Relaxed structures: Pnma SrNbO3(010) on Cmcm YGe3(010)

1 cell of SrNbO3(010) on 2 of YGe3(010), with [001] along [101]; the film is strained by −0.4% and −3.2% in the plane and +1.4% along its normal. The learned potential PET-MAD placed the film on the substrate, for up to three pairs of terminations. DFT then relaxed up to 6 Å on each side of the interface, with the rest of the substrate held and the rest of the film rigid, and the same atoms of each slab alone.

The interface (24 Ge, 6 Nb, 18 O, 6 Sr and 8 Y atoms), relaxed in r2SCAN+rVV10:
62
Lattice="3.8862 3.9983 0 -3.8862 3.9983 0 0 0 44.8" pbc="T T F"
Ge 0.968 1.999 7.021
Ge 0.968 5.997 7.021
Ge -0.97 3.998 7.051
Ge 2.916 3.998 7.051
Ge 0.975 2.006 9.507
Ge 0.975 6.005 9.507
Ge -0.981 3.996 9.554
Ge 2.905 3.996 9.554
Y -0.972 1.999 11.816
Y -0.972 5.997 11.816
Ge -2.915 3.998 12.779
Ge 0.972 3.998 12.779
Ge -0.972 3.998 14.376
Ge 2.915 3.998 14.376
Y 0.972 1.999 15.34
Y 0.972 5.997 15.34
Ge -0.972 1.999 17.628
Ge -2.915 3.998 17.582
Ge 0.972 3.998 17.582
Ge -0.972 5.997 17.628
Ge -0.972 1.999 20.096
Ge -2.915 3.998 20.051
Ge 0.972 3.998 20.051
Ge -0.972 5.997 20.096
Y -0.979 3.993 22.339
Y 2.922 3.993 22.339
Ge 0.971 2.009 23.242
Ge 0.971 5.968 23.249
Ge -0.967 1.986 24.876
Ge -0.977 5.98 24.876
Y -2.919 3.988 25.809
Y 0.972 3.985 25.765
Nb -0.966 1.97 27.544
Nb -0.966 5.968 27.544
O -0.488 3.969 27.639
O 2.446 3.969 27.619
O 0.979 6.512 27.641
O 0.979 1.449 27.699
O -1.038 1.92 29.692
Sr -2.917 3.945 29.716
Sr 0.981 3.974 29.701
O -0.882 5.977 29.691
O 0.984 2.257 31.636
Nb -0.951 1.949 31.734
O -1.245 3.945 31.7
Nb -0.967 5.937 31.733
O 3.209 3.945 31.789
O 0.984 5.646 31.858
Sr -2.866 3.87 33.742
Sr 1.023 3.883 33.733
O -0.837 2.032 33.785
O -1.11 5.897 33.784
O 3.274 3.951 35.749
O 0.979 5.572 35.653
Nb -0.96 1.956 35.837
Nb -0.969 5.951 35.834
O -1.314 3.952 35.901
O 0.979 2.334 35.956
Sr -2.978 3.966 37.791
Sr 0.954 4.077 37.768
O -1.096 1.822 37.859
O -0.779 5.999 37.857

The strained slab of Pnma SrNbO3(010) alone (6 Nb, 18 O and 6 Sr atoms), relaxed in r2SCAN+rVV10:
30
Lattice="3.8862 3.9983 0 -3.8862 3.9983 0 0 0 24" pbc="T T F"
O 0.983 5.927 6.867
Nb -0.973 1.919 7.038
O -0.956 3.92 7.021
O 2.921 3.92 6.973
Nb -0.948 5.926 7.038
O 0.983 1.921 7.083
Sr -2.907 3.931 8.855
Sr 0.978 3.924 8.854
O -1.069 1.866 8.985
O -0.834 5.933 8.985
O 0.991 2.243 10.878
Nb -0.949 1.904 11.02
O -1.272 3.902 10.96
Nb -0.955 5.895 11.019
O 3.246 3.902 11.059
O 0.99 5.573 11.141
Sr -2.859 3.825 13.023
Sr 1.03 3.837 13.014
O -0.83 1.986 13.066
O -1.103 5.851 13.065
O 0.986 5.526 14.933
O 3.281 3.905 15.03
Nb -0.953 1.91 15.117
Nb -0.962 5.906 15.115
O 0.986 2.289 15.236
O -1.307 3.906 15.182
Sr 0.961 4.031 17.048
O -1.089 1.776 17.14
Sr -2.971 3.92 17.071
O -0.772 5.953 17.138

The interface (24 Ge, 6 Nb, 18 O, 6 Sr and 8 Y atoms), relaxed in r2SCAN+rVV10:
62
Lattice="3.8862 3.9983 0 -3.8862 3.9983 0 0 0 44.8" pbc="T T F"
Ge 0.968 1.999 6.819
Ge -0.97 3.998 6.849
Ge 2.916 3.998 6.849
Ge 0.968 5.997 6.819
Ge 0.975 2.006 9.305
Ge 0.975 6.005 9.305
Ge -0.981 3.996 9.352
Ge 2.905 3.996 9.352
Y -0.972 1.999 11.614
Y -0.972 5.997 11.614
Ge -2.915 3.998 12.578
Ge 0.972 3.998 12.578
Ge -0.972 3.998 14.175
Ge 2.915 3.998 14.175
Y 0.972 1.999 15.138
Y 0.972 5.997 15.138
Ge -0.972 1.999 17.426
Ge -2.915 3.998 17.38
Ge 0.972 3.998 17.38
Ge -0.972 5.997 17.426
Ge -2.915 3.998 19.849
Ge 0.972 3.998 19.849
Ge -0.972 1.999 19.895
Ge -0.972 5.997 19.895
Y -0.972 3.999 22.13
Y 2.914 4 22.13
Ge 0.972 2.001 23.089
Ge 0.969 5.999 23.089
Ge -0.971 6.004 24.748
Ge -0.974 1.995 24.752
Y -2.91 4 25.456
Y 0.964 3.999 25.455
O -2.827 4.011 27.682
O 0.881 3.975 27.681
Sr -0.966 2.043 27.978
Sr -0.981 5.981 27.977
O 2.913 4.112 29.703
O 1.074 1.998 29.846
Nb -2.922 3.995 29.818
Nb 0.976 3.999 29.818
O 0.866 5.997 29.802
O -0.973 3.883 29.914
Sr -0.97 1.968 31.864
O -3.04 3.978 31.877
O 1.08 4.05 31.878
Sr -0.965 5.956 31.881
O -0.981 3.66 33.777
O 1.292 2.011 33.859
Nb -2.927 4.004 33.906
Nb 0.966 4.012 33.907
O 2.906 4.378 34.04
O 0.627 6.009 33.955
O -2.822 4.04 35.94
O 0.857 3.98 35.94
Sr -1.001 6.052 36.044
Sr -1.006 2.039 36.051
O 0.938 2.032 37.915
Nb -2.927 4.041 37.901
Nb 0.934 4.033 37.902
O 2.891 4.026 37.881
O 0.956 6.031 37.876
O -0.995 4.043 38.068

The strained slab of Pnma SrNbO3(010) alone (6 Nb, 18 O and 6 Sr atoms), relaxed in r2SCAN+rVV10:
30
Lattice="3.8862 3.9983 0 -3.8862 3.9983 0 0 0 24" pbc="T T F"
Sr -1.009 2.131 6.901
O 0.831 3.905 6.872
O -2.758 4.053 6.872
Sr -1.06 6.005 6.891
O 2.895 4.41 8.769
O 0.59 6.018 8.824
O 1.309 2.019 8.941
Nb -2.939 4.018 8.868
Nb 0.954 4.02 8.866
O -0.991 3.64 9.027
O -3.061 3.98 10.934
O 1.071 4.08 10.934
Sr -0.956 1.963 10.969
Sr -0.96 5.962 10.959
O 1.286 2.02 12.933
O -0.987 3.669 12.851
Nb -2.933 4.013 12.98
Nb 0.96 4.021 12.98
O 0.621 6.018 13.029
O 2.9 4.386 13.114
O -2.828 4.048 15.014
O 0.851 3.989 15.014
Sr -1.012 2.048 15.125
Sr -1.007 6.061 15.118
O 0.95 6.039 16.95
O 0.932 2.041 16.989
Nb -2.933 4.049 16.975
Nb 0.928 4.041 16.976
O 2.885 4.035 16.955
O -1.001 4.052 17.142

The interface (24 Ge, 6 Nb, 18 O, 6 Sr and 8 Y atoms), relaxed in r2SCAN+rVV10:
62
Lattice="3.8862 3.9983 0 -3.8862 3.9983 0 0 0 44.8" pbc="T T F"
Ge 0.972 1.987 6.592
Ge -0.944 4.003 6.612
Ge 2.942 4.003 6.612
Ge 0.972 5.985 6.592
Y -0.972 1.996 9.059
Y -0.972 5.995 9.059
Ge -2.915 3.995 9.933
Ge 0.971 3.995 9.933
Ge -0.972 3.998 11.544
Ge 2.915 3.998 11.544
Y 0.972 1.999 12.507
Y 0.972 5.997 12.507
Ge -2.915 3.998 14.749
Ge 0.972 3.998 14.749
Ge -0.972 1.999 14.795
Ge -0.972 5.997 14.795
Ge -2.915 3.998 17.218
Ge 0.972 3.998 17.218
Ge -0.972 1.999 17.264
Ge -0.972 5.997 17.264
Y -0.972 3.998 19.506
Y 2.915 3.998 19.506
Ge 0.972 1.999 20.469
Ge 0.972 5.997 20.469
Ge -0.982 1.984 22.045
Ge -0.983 5.981 22.043
Y -2.936 3.983 23.035
Y 0.951 3.986 23.026
Ge 1.013 2.006 25.312
Ge -0.974 4.083 25.336
Ge 2.897 4.09 25.332
Ge 0.973 5.992 25.334
Nb -1.753 5.157 27.675
Nb 2.122 5.154 27.678
O 0.24 1.023 28.228
O -1.707 3.049 28.235
O 2.177 3.055 28.265
O 0.236 5.025 28.327
Sr 0.218 3.053 29.836
Sr 0.224 7.077 29.827
O -1.831 5.014 30.292
O 2.282 5.104 30.292
Nb -1.733 5.074 32.143
Nb 2.159 5.072 32.142
O 1.892 3.08 32.224
O 0.213 5.368 32.19
O -1.482 3.08 32.35
O 0.212 0.836 32.492
Sr 0.249 3.004 34.237
Sr 0.252 7.015 34.228
O 2.005 5.03 34.279
O -1.608 5.163 34.281
O 0.208 0.707 36.147
O -1.383 3.084 36.244
Nb -1.732 5.088 36.332
Nb 2.146 5.085 36.329
O 1.801 3.085 36.396
O 0.208 5.466 36.451
Sr 0.137 3.099 38.285
Sr 0.183 7.209 38.263
O -1.867 4.953 38.354
O 2.336 5.132 38.352
